Relaxed structures: P6/mmm YCu5(10-10) on P63mc AlN(10-10)

3 cells of YCu5(10-10) on 4 of AlN(10-10), with [1-210] along [0001]; the film is strained by +3.1% and −0.5% in the plane and −0.9% along its normal. The learned potential PET-MAD placed the film on the substrate, for up to three pairs of terminations. DFT then relaxed up to 6 Å on each side of the interface, with the rest of the substrate held and the rest of the film rigid, and the same atoms of each slab alone.

The interface (56 Al, 45 Cu, 56 N and 9 Y atoms), relaxed in r2SCAN+rVV10:
166
Lattice="0 4.9718 0 -12.4063 0 0 0 0 44.8" pbc="T T F"
N -9.306 3.088 7.234
N -6.205 3.088 7.234
N -3.103 3.088 7.234
N -0.002 3.088 7.234
Al -9.308 4.838 7.431
Al -6.206 4.838 7.431
Al -3.104 4.838 7.431
Al -0.003 4.838 7.431
Al -10.856 2.504 8.001
Al -7.755 2.504 8.001
Al -4.653 2.504 8.001
Al -1.552 2.504 8.001
N -10.858 0.605 8.064
N -7.757 0.605 8.064
N -4.655 0.605 8.064
N -1.553 0.605 8.064
N -10.857 3.065 9.874
N -7.755 3.065 9.874
N -4.654 3.065 9.874
N -1.552 3.065 9.874
Al -10.857 4.949 9.91
Al -7.755 4.949 9.91
Al -4.654 4.949 9.91
Al -1.552 4.949 9.91
N -9.306 0.586 10.76
N -6.205 0.586 10.76
N -3.103 0.586 10.76
N -0.002 0.586 10.76
Al -9.306 2.49 10.756
Al -6.204 2.49 10.756
Al -3.103 2.49 10.756
Al -0.001 2.49 10.756
N -9.305 3.066 12.555
N -6.203 3.066 12.555
N -3.102 3.066 12.555
N 0 3.066 12.555
Al -9.305 4.963 12.555
Al -6.203 4.963 12.555
Al -3.102 4.963 12.555
Al 0 4.963 12.555
N -10.856 0.58 13.45
N -7.754 0.58 13.45
N -4.652 0.58 13.45
N -1.551 0.58 13.45
Al -10.856 2.478 13.45
Al -7.754 2.478 13.45
Al -4.652 2.478 13.45
Al -1.551 2.478 13.45
N -10.856 3.066 15.241
N -7.754 3.066 15.241
N -4.652 3.066 15.241
N -1.551 3.066 15.241
Al -10.856 4.963 15.241
Al -7.754 4.963 15.241
Al -4.652 4.963 15.241
Al -1.551 4.963 15.241
N -9.305 0.58 16.136
N -6.203 0.58 16.136
N -3.102 0.58 16.136
N 0 0.58 16.136
Al -9.305 2.478 16.136
Al -6.203 2.478 16.136
Al -3.102 2.478 16.136
Al 0 2.478 16.136
N -9.305 3.066 17.927
N -6.203 3.066 17.927
N -3.102 3.066 17.927
N 0 3.066 17.927
Al -9.305 4.963 17.927
Al -6.203 4.963 17.927
Al -3.102 4.963 17.927
Al 0 4.963 17.927
N -10.856 0.58 18.822
N -7.754 0.58 18.822
N -4.652 0.58 18.822
N -1.551 0.58 18.822
Al -10.856 2.478 18.822
Al -7.754 2.478 18.822
Al -4.652 2.478 18.822
Al -1.551 2.478 18.822
N -10.855 3.065 20.617
N -7.754 3.066 20.612
N -4.653 3.065 20.617
N -1.55 3.065 20.618
Al -10.847 4.963 20.616
Al -7.754 4.966 20.631
Al -4.661 4.963 20.615
Al -1.55 4.958 20.593
N -9.309 0.578 21.53
N -6.198 0.578 21.529
N -3.091 0.58 21.484
N -0.01 0.58 21.486
Al -12.403 2.473 21.508
Al -9.3 2.474 21.51
Al -6.209 2.474 21.511
Al -3.104 2.473 21.507
Al -6.175 0.004 23.35
N -12.403 3.066 23.311
N -9.295 3.079 23.297
N -6.214 3.078 23.299
N -3.103 3.066 23.31
Al -3.064 4.957 23.252
Al -0.038 4.958 23.256
Al -9.331 0.005 23.352
N -10.924 0.58 24.195
N -7.752 0.597 24.209
N -4.582 0.578 24.194
Al -10.83 2.469 24.209
Al -7.756 2.49 24.237
Al -4.676 2.468 24.207
Al -1.549 2.452 24.217
N -1.553 0.55 24.26
Y -12.021 0.248 26.187
Y -3.451 0.248 26.175
Y -7.73 0.254 26.419
Cu -9.768 2.812 26.464
Cu -5.683 2.813 26.472
Cu -1.525 2.8 26.587
Cu -11.82 2.735 27.791
Cu -7.728 2.737 27.809
Cu -3.63 2.735 27.797
Cu -9.784 1.493 28.538
Cu -5.67 1.493 28.54
Cu -1.523 1.497 28.577
Cu -9.785 4.018 28.564
Cu -5.669 4.017 28.567
Cu -1.523 4.007 28.607
Cu -11.857 0.275 29.168
Cu -3.594 0.275 29.163
Cu -7.726 0.277 29.287
Y -11.875 2.76 30.637
Y -7.731 2.76 30.644
Y -3.588 2.76 30.638
Cu -9.811 0.278 30.69
Cu -5.64 0.279 30.691
Cu -1.523 0.28 30.701
Cu -11.86 0.276 32.086
Cu -7.725 0.276 32.086
Cu -3.589 0.276 32.086
Cu -9.793 1.519 32.8
Cu -5.657 1.519 32.8
Cu -1.522 1.519 32.8
Cu -9.793 4.005 32.8
Cu -5.657 4.005 32.8
Cu -1.522 4.005 32.8
Cu -11.86 2.763 33.493
Cu -7.724 2.763 33.493
Cu -3.589 2.763 33.493
Y -11.871 0.279 34.938
Y -7.736 0.279 34.938
Y -3.6 0.279 34.938
Cu -9.794 2.764 34.912
Cu -5.658 2.764 34.912
Cu -1.523 2.764 34.912
Cu -11.862 2.763 36.486
Cu -7.727 2.763 36.486
Cu -3.591 2.763 36.486
Cu -9.794 1.475 36.962
Cu -5.659 1.475 36.962
Cu -1.523 1.475 36.962
Cu -9.796 4.049 36.962
Cu -5.66 4.049 36.962
Cu -1.525 4.049 36.962
Cu -11.863 0.276 37.62
Cu -7.728 0.276 37.62
Cu -3.592 0.276 37.62

The strained slab of P6/mmm YCu5(10-10) alone (45 Cu and 9 Y atoms), relaxed in r2SCAN+rVV10:
54
Lattice="0 4.9718 0 -12.4063 0 0 0 0 25.6" pbc="T T F"
Y -11.865 0.247 7.201
Y -7.729 0.247 7.201
Y -3.592 0.246 7.201
Cu -9.796 2.729 7.211
Cu -5.66 2.732 7.211
Cu -1.525 2.734 7.211
Cu -11.862 2.733 8.582
Cu -7.727 2.733 8.582
Cu -3.592 2.733 8.582
Cu -9.794 1.472 9.276
Cu -5.659 1.472 9.275
Cu -1.524 1.471 9.274
Cu -9.794 3.995 9.272
Cu -5.659 3.995 9.274
Cu -1.524 3.994 9.275
Cu -11.862 0.247 9.993
Cu -7.726 0.247 9.994
Cu -3.591 0.247 9.993
Cu -9.793 0.246 11.426
Cu -5.658 0.246 11.426
Cu -1.522 0.247 11.426
Y -11.864 2.732 11.422
Y -7.729 2.732 11.422
Y -3.592 2.733 11.422
Cu -11.86 0.246 12.831
Cu -7.724 0.246 12.831
Cu -3.589 0.246 12.831
Cu -9.792 1.489 13.545
Cu -5.657 1.489 13.545
Cu -1.521 1.489 13.545
Cu -9.792 3.975 13.545
Cu -5.657 3.975 13.545
Cu -1.521 3.975 13.545
Cu -11.859 2.733 14.238
Cu -7.724 2.733 14.238
Cu -3.588 2.733 14.238
Y -11.871 0.249 15.683
Y -7.735 0.249 15.683
Y -3.6 0.249 15.683
Cu -9.793 2.734 15.657
Cu -5.658 2.734 15.657
Cu -1.522 2.734 15.657
Cu -11.862 2.733 17.231
Cu -7.726 2.733 17.231
Cu -3.591 2.733 17.231
Cu -9.794 1.446 17.707
Cu -5.659 1.446 17.707
Cu -1.523 1.446 17.707
Cu -9.795 4.019 17.707
Cu -5.66 4.019 17.707
Cu -1.524 4.019 17.707
Cu -11.863 0.246 18.365
Cu -7.728 0.246 18.365
Cu -3.592 0.246 18.365

The interface (56 Al, 45 Cu, 56 N and 9 Y atoms), relaxed in r2SCAN+rVV10:
166
Lattice="0 4.9718 0 -12.4063 0 0 0 0 43.2" pbc="T T F"
N -9.306 3.088 6.8
N -6.205 3.088 6.8
N -3.103 3.088 6.8
N -0.002 3.088 6.8
Al -9.308 4.838 6.996
Al -6.206 4.838 6.996
Al -3.104 4.838 6.996
Al -0.003 4.838 6.996
N -10.858 0.605 7.629
N -7.757 0.605 7.629
N -4.655 0.605 7.629
N -1.553 0.605 7.629
Al -10.856 2.504 7.566
Al -7.755 2.504 7.566
Al -4.653 2.504 7.566
Al -1.552 2.504 7.566
N -10.857 3.065 9.439
N -7.755 3.065 9.439
N -4.654 3.065 9.439
N -1.552 3.065 9.439
Al -10.857 4.949 9.475
Al -7.755 4.949 9.475
Al -4.654 4.949 9.475
Al -1.552 4.949 9.475
N -9.306 0.586 10.326
N -6.205 0.586 10.326
N -3.103 0.586 10.326
N -0.002 0.586 10.326
Al -9.306 2.49 10.322
Al -6.204 2.49 10.322
Al -3.103 2.49 10.322
Al -0.001 2.49 10.322
N -9.305 3.066 12.12
N -6.203 3.066 12.12
N -3.102 3.066 12.12
N 0 3.066 12.12
Al -9.305 4.963 12.12
Al -6.203 4.963 12.12
Al -3.102 4.963 12.12
Al 0 4.963 12.12
N -10.856 0.58 13.016
N -7.754 0.58 13.016
N -4.652 0.58 13.016
N -1.551 0.58 13.016
Al -10.856 2.478 13.016
Al -7.754 2.478 13.016
Al -4.652 2.478 13.016
Al -1.551 2.478 13.016
N -10.856 3.066 14.806
N -7.754 3.066 14.806
N -4.652 3.066 14.806
N -1.551 3.066 14.806
Al -10.856 4.963 14.806
Al -7.754 4.963 14.806
Al -4.652 4.963 14.806
Al -1.551 4.963 14.806
N -9.305 0.58 15.702
N -6.203 0.58 15.702
N -3.102 0.58 15.702
N 0 0.58 15.702
Al -9.305 2.478 15.702
Al -6.203 2.478 15.702
Al -3.102 2.478 15.702
Al 0 2.478 15.702
N -9.305 3.066 17.492
N -6.203 3.066 17.492
N -3.102 3.066 17.492
N 0 3.066 17.492
Al -9.305 4.963 17.492
Al -6.203 4.963 17.492
Al -3.102 4.963 17.492
Al 0 4.963 17.492
N -10.856 0.58 18.388
N -7.754 0.58 18.388
N -4.652 0.58 18.388
N -1.551 0.58 18.388
Al -10.856 2.478 18.388
Al -7.754 2.478 18.388
Al -4.652 2.478 18.388
Al -1.551 2.478 18.388
N -10.861 3.065 20.181
N -7.754 3.073 20.179
N -4.647 3.065 20.181
N -1.551 3.056 20.192
Al -10.862 4.962 20.177
Al -7.754 4.97 20.172
Al -4.646 4.962 20.177
Al -1.551 4.959 20.194
N -9.307 0.591 21.049
N -6.2 0.591 21.049
N -12.398 0.567 21.081
N -3.11 0.567 21.081
Al -9.309 2.482 21.064
Al -6.199 2.482 21.063
Al -3.102 2.461 21.09
Al 0.001 2.461 21.09
Al -9.292 0.03 22.842
Al -6.216 0.031 22.841
N -12.395 3.051 22.896
N -9.311 3.1 22.862
N -6.197 3.101 22.861
N -3.113 3.051 22.896
Al -12.388 4.948 22.897
Al -3.12 4.948 22.897
N -1.551 0.594 23.672
N -7.754 0.657 23.666
Al -7.754 2.496 23.719
N -10.834 0.584 23.757
N -4.674 0.585 23.758
Al -10.838 2.445 23.783
Al -4.67 2.445 23.782
Al -1.551 2.44 23.793
Cu -9.9 4.417 25.298
Cu -5.619 4.415 25.297
Cu -1.556 4.541 25.35
Cu -7.759 0.776 25.738
Cu -11.839 0.774 25.889
Cu -3.682 0.775 25.885
Cu -11.943 3.296 26.055
Cu -3.575 3.297 26.056
Cu -7.76 3.365 26.112
Cu -1.556 2.027 26.506
Cu -9.816 2.089 26.469
Cu -5.703 2.089 26.469
Cu -7.76 1.82 27.989
Cu -11.895 1.883 28.034
Cu -3.624 1.881 28.033
Y -9.855 4.456 28.053
Y -5.665 4.456 28.053
Y -1.556 4.451 28.077
Cu -9.821 1.935 29.457
Cu -5.698 1.935 29.457
Cu -1.556 1.933 29.466
Cu -11.895 0.641 30.175
Cu -7.76 0.641 30.175
Cu -3.624 0.641 30.175
Cu -11.895 3.127 30.175
Cu -7.76 3.127 30.175
Cu -3.624 3.127 30.175
Cu -9.827 4.37 30.89
Cu -5.692 4.37 30.89
Cu -1.556 4.37 30.89
Y -9.827 1.887 32.29
Y -5.692 1.887 32.29
Y -1.556 1.887 32.29
Cu -11.895 4.369 32.288
Cu -7.76 4.369 32.288
Cu -3.624 4.369 32.288
Cu -9.83 4.371 33.702
Cu -5.695 4.371 33.702
Cu -1.559 4.371 33.702
Cu -11.899 0.631 34.419
Cu -7.764 0.631 34.419
Cu -3.629 0.631 34.419
Cu -11.899 3.135 34.419
Cu -7.763 3.135 34.419
Cu -3.628 3.135 34.419
Cu -9.831 1.885 35.12
Cu -5.696 1.885 35.12
Cu -1.561 1.885 35.12
Cu -11.899 1.883 36.475
Cu -7.763 1.883 36.475
Cu -3.628 1.883 36.475
Y -9.828 4.37 36.476
Y -5.692 4.37 36.476
Y -1.557 4.37 36.476

The strained slab of P6/mmm YCu5(10-10) alone (45 Cu and 9 Y atoms), relaxed in r2SCAN+rVV10:
54
Lattice="0 4.9718 0 -12.4063 0 0 0 0 25.6" pbc="T T F"
Cu -9.829 4.357 7.264
Cu -5.694 4.357 7.264
Cu -1.558 4.357 7.263
Cu -11.898 0.585 7.902
Cu -7.762 0.586 7.903
Cu -3.626 0.586 7.902
Cu -11.897 3.157 7.902
Cu -7.762 3.157 7.902
Cu -3.626 3.157 7.902
Cu -9.829 1.871 8.339
Cu -5.694 1.871 8.34
Cu -1.558 1.871 8.34
Cu -11.896 1.871 9.935
Cu -7.761 1.871 9.935
Cu -3.625 1.871 9.935
Y -9.83 4.357 9.918
Y -5.695 4.356 9.918
Y -1.559 4.357 9.918
Cu -9.827 1.871 11.368
Cu -5.692 1.871 11.368
Cu -1.556 1.871 11.367
Cu -11.895 0.628 12.061
Cu -7.76 0.628 12.061
Cu -3.624 0.628 12.061
Cu -11.895 3.114 12.061
Cu -7.76 3.114 12.061
Cu -3.624 3.114 12.061
Cu -9.827 4.357 12.775
Cu -5.692 4.357 12.775
Cu -1.557 4.357 12.775
Y -9.827 1.874 14.175
Y -5.692 1.874 14.175
Y -1.556 1.874 14.175
Cu -11.896 4.356 14.174
Cu -7.76 4.356 14.174
Cu -3.625 4.356 14.174
Cu -9.831 4.358 15.587
Cu -5.695 4.358 15.587
Cu -1.56 4.358 15.587
Cu -11.9 0.618 16.304
Cu -7.764 0.618 16.304
Cu -3.629 0.618 16.304
Cu -11.899 3.122 16.304
Cu -7.763 3.122 16.304
Cu -3.628 3.122 16.304
Cu -9.832 1.872 17.006
Cu -5.696 1.872 17.006
Cu -1.561 1.872 17.006
Cu -11.899 1.87 18.361
Cu -7.763 1.87 18.361
Cu -3.628 1.87 18.361
Y -9.828 4.357 18.361
Y -5.692 4.357 18.361
Y -1.557 4.357 18.361
